Relaxed structures: Fm-3m Au(111) on I4/mmm Bi2O2Te(101)

14 cells of Au(111) on 4 of Bi2O2Te(101), with [2-31] along [010]; the film is strained by +3.5% and −0.1% in the plane and −2.2% along its normal. The learned potential PET-MAD placed the film on the substrate, for up to three pairs of terminations. DFT then relaxed up to 6 Å on each side of the interface, with the rest of the substrate held and the rest of the film rigid, and the same atoms of each slab alone.

The interface (Au70Bi48O48Te24), relaxed in r2SCAN+rVV10:
190
Lattice="-7.9593 0 0 0 -13.3053 0 0 0 48" pbc="T T F"
Bi -3.989 -11.806 7.457
Bi -0.01 -11.806 7.457
Bi -5.979 -5.154 7.457
Bi -1.999 -5.154 7.457
O -5.971 -10.66 7.714
O -1.991 -10.66 7.714
O -3.981 -4.007 7.714
O -0.001 -4.007 7.714
Te -3.979 -7.37 8.388
Te 0.001 -7.37 8.388
Te -5.969 -0.717 8.388
Te -1.989 -0.717 8.388
O -3.98 -11.046 9.504
O 0 -11.046 9.504
O -5.97 -4.393 9.504
O -1.99 -4.393 9.504
Bi -5.971 -9.888 9.735
Bi -1.991 -9.888 9.735
Bi -3.981 -3.235 9.735
Bi -0.002 -3.235 9.735
Bi -3.98 -12.829 11.054
Bi -0.001 -12.829 11.054
Bi -5.97 -6.176 11.054
Bi -1.99 -6.176 11.054
O -5.968 -11.606 11.363
O -1.988 -11.606 11.363
O -7.958 -4.953 11.363
O -3.978 -4.953 11.363
Te -3.98 -8.544 12.296
Te 0 -8.544 12.296
Te -5.97 -1.891 12.296
Te -1.99 -1.891 12.296
O -3.98 -12.168 13.246
O 0 -12.168 13.246
O -5.97 -5.515 13.246
O -1.99 -5.515 13.246
Bi -5.97 -10.995 13.613
Bi -1.99 -10.995 13.613
Bi -3.98 -4.343 13.613
Bi 0 -4.343 13.613
Bi -5.97 -7.283 14.777
Bi -1.99 -7.283 14.777
Bi -3.98 -0.63 14.777
Bi 0 -0.63 14.777
O -5.97 -12.763 15.145
O -1.99 -12.763 15.145
O -3.98 -6.11 15.145
O 0 -6.11 15.145
Te -3.98 -9.734 16.094
Te 0 -9.734 16.094
Te -5.97 -3.082 16.094
Te -1.99 -3.082 16.094
O -5.97 -6.705 17.043
O -1.99 -6.705 17.043
O -3.98 -0.053 17.043
O 0 -0.053 17.043
Bi -5.97 -12.185 17.411
Bi -1.99 -12.185 17.411
Bi -3.98 -5.533 17.411
Bi 0 -5.533 17.411
Bi -5.97 -8.473 18.574
Bi -1.99 -8.473 18.574
Bi -3.98 -1.821 18.574
Bi 0 -1.821 18.574
O -3.98 -7.301 18.942
O 0 -7.301 18.942
O -5.97 -0.648 18.942
O -1.99 -0.648 18.942
Te -3.98 -10.925 19.891
Te 0 -10.925 19.891
Te -5.97 -4.272 19.891
Te -1.99 -4.272 19.891
O -5.97 -7.896 20.841
O -1.99 -7.896 20.841
O -3.98 -1.243 20.841
O 0 -1.243 20.841
Bi -3.98 -6.723 21.208
Bi 0 -6.723 21.208
Bi -5.97 -0.07 21.208
Bi -1.99 -0.07 21.208
Bi -5.97 -9.664 22.372
Bi -1.99 -9.664 22.372
Bi -3.98 -3.011 22.372
Bi 0 -3.011 22.372
O -3.98 -8.491 22.739
O 0 -8.491 22.739
O -5.97 -1.838 22.739
O -1.99 -1.838 22.739
Te -0.004 -12.117 23.624
Te -3.984 -12.124 23.672
Te -5.969 -5.468 23.674
Te -1.992 -5.459 23.659
O -5.98 -8.969 24.618
O -1.99 -8.964 24.584
O -3.982 -2.351 24.648
O -0.002 -2.357 24.596
Bi -3.961 -7.847 24.886
Bi -0.031 -7.833 24.877
Bi -6.011 -1.212 24.901
Bi -1.938 -1.206 24.909
Bi -5.988 -10.657 26.227
Bi -1.976 -10.702 26.248
O -3.971 -9.575 26.344
O -0.024 -9.606 26.308
Bi -0.021 -4.072 26.329
Bi -3.968 -4.01 26.294
O -1.971 -2.972 26.366
O -5.987 -2.941 26.387
Te -0.064 -13.068 27.603
Te -1.977 -6.291 28.038
O -5.976 -9.752 28.147
O -2.008 -9.885 28.207
O -7.931 -3.152 28.237
O -3.991 -3.036 28.201
Bi -3.942 -8.726 28.632
Bi -6 -1.992 28.582
Bi -0.018 -8.815 28.669
Bi -1.956 -2.054 28.672
Te -5.984 -6.182 28.832
Te -4.02 -12.702 29.061
Au -1.721 -5.727 30.914
Au -5.842 -12.32 31.107
Au -2.645 -11.358 31.135
Au -6.874 -4.748 31.108
Au -0.534 -0.033 31.144
Au -7.903 -10.378 31.179
Au -2.221 -8.534 31.227
Au -4.457 -6.65 31.171
Au -3.982 -3.819 31.214
Au -1.148 -2.932 31.243
Au -5.035 -9.554 31.261
Au -7.343 -7.56 31.287
Au -6.301 -1.961 31.345
Au -3.383 -1.019 31.261
Au -2.207 -13.019 33.507
Au -7.311 -12.064 33.493
Au -4.457 -11.162 33.503
Au -1.647 -10.196 33.536
Au -3.904 -8.256 33.536
Au -1.054 -7.305 33.529
Au -6.14 -6.355 33.536
Au -3.273 -5.44 33.472
Au -0.49 -4.514 33.478
Au -5.63 -3.564 33.542
Au -5.07 -0.647 33.531
Au -6.73 -9.219 33.554
Au -2.816 -2.566 33.552
Au -7.945 -1.615 33.569
Au -3.884 -12.729 35.825
Au -1.041 -11.779 35.825
Au -6.158 -10.829 35.825
Au -3.315 -9.878 35.825
Au -0.473 -8.928 35.825
Au -5.59 -7.978 35.825
Au -2.747 -7.027 35.825
Au -7.864 -6.077 35.825
Au -5.021 -5.126 35.825
Au -2.178 -4.176 35.825
Au -7.295 -3.226 35.825
Au -4.453 -2.275 35.825
Au -1.61 -1.325 35.825
Au -6.727 -0.375 35.825
Au -5.578 -12.418 38.137
Au -2.736 -11.468 38.137
Au -7.853 -10.517 38.137
Au -5.01 -9.567 38.137
Au -2.167 -8.617 38.137
Au -7.284 -7.666 38.137
Au -4.441 -6.716 38.137
Au -1.599 -5.765 38.137
Au -6.716 -4.815 38.137
Au -3.873 -3.865 38.137
Au -1.03 -2.914 38.137
Au -6.147 -1.964 38.137
Au -3.304 -1.013 38.137
Au -0.462 -0.063 38.137
Au -2.156 -13.061 40.5
Au -7.272 -12.11 40.5
Au -4.43 -11.16 40.5
Au -1.587 -10.21 40.5
Au -6.704 -9.259 40.5
Au -3.861 -8.309 40.5
Au -1.019 -7.359 40.5
Au -6.136 -6.408 40.5
Au -3.293 -5.458 40.5
Au -0.45 -4.507 40.5
Au -5.567 -3.557 40.5
Au -2.724 -2.607 40.5
Au -7.841 -1.656 40.5
Au -4.998 -0.706 40.5

The strained slab of Fm-3m Au(111) alone (Au70), relaxed in r2SCAN+rVV10:
70
Lattice="-7.9593 0 0 0 -13.3053 0 0 0 22.4" pbc="T T F"
Au -5.648 -12.373 6.558
Au -2.805 -11.422 6.558
Au -7.92 -10.473 6.558
Au -5.079 -9.521 6.558
Au -2.236 -8.572 6.558
Au -7.353 -7.621 6.558
Au -4.509 -6.671 6.559
Au -1.666 -5.721 6.558
Au -6.782 -4.771 6.559
Au -3.94 -3.82 6.558
Au -1.099 -2.869 6.559
Au -6.217 -1.919 6.558
Au -3.376 -0.968 6.558
Au -0.532 -0.018 6.558
Au -2.219 -13.024 8.895
Au -7.335 -12.073 8.895
Au -4.492 -11.123 8.895
Au -1.649 -10.173 8.895
Au -6.766 -9.222 8.895
Au -3.923 -8.272 8.895
Au -1.081 -7.322 8.895
Au -6.197 -6.372 8.895
Au -3.354 -5.421 8.895
Au -0.512 -4.471 8.895
Au -5.629 -3.52 8.895
Au -2.787 -2.57 8.895
Au -7.904 -1.619 8.895
Au -5.062 -0.669 8.895
Au -3.906 -12.716 11.2
Au -1.063 -11.766 11.2
Au -6.18 -10.815 11.2
Au -3.337 -9.865 11.2
Au -0.495 -8.914 11.2
Au -5.611 -7.964 11.2
Au -2.769 -7.014 11.2
Au -7.886 -6.063 11.2
Au -5.043 -5.113 11.2
Au -2.2 -4.163 11.2
Au -7.317 -3.212 11.2
Au -4.474 -2.262 11.2
Au -1.632 -1.311 11.2
Au -6.749 -0.361 11.2
Au -5.6 -12.404 13.511
Au -2.758 -11.454 13.511
Au -7.874 -10.504 13.511
Au -5.032 -9.553 13.511
Au -2.189 -8.603 13.511
Au -7.306 -7.653 13.511
Au -4.463 -6.702 13.511
Au -1.621 -5.752 13.511
Au -6.737 -4.801 13.511
Au -3.895 -3.851 13.511
Au -1.052 -2.901 13.511
Au -6.169 -1.95 13.511
Au -3.326 -1 13.511
Au -0.484 -0.05 13.511
Au -2.178 -13.047 15.874
Au -7.294 -12.097 15.874
Au -4.452 -11.147 15.874
Au -1.609 -10.196 15.874
Au -6.726 -9.246 15.874
Au -3.883 -8.295 15.874
Au -1.041 -7.345 15.874
Au -6.157 -6.395 15.874
Au -3.315 -5.444 15.874
Au -0.472 -4.494 15.874
Au -5.589 -3.544 15.874
Au -2.746 -2.593 15.874
Au -7.863 -1.643 15.874
Au -5.02 -0.692 15.874
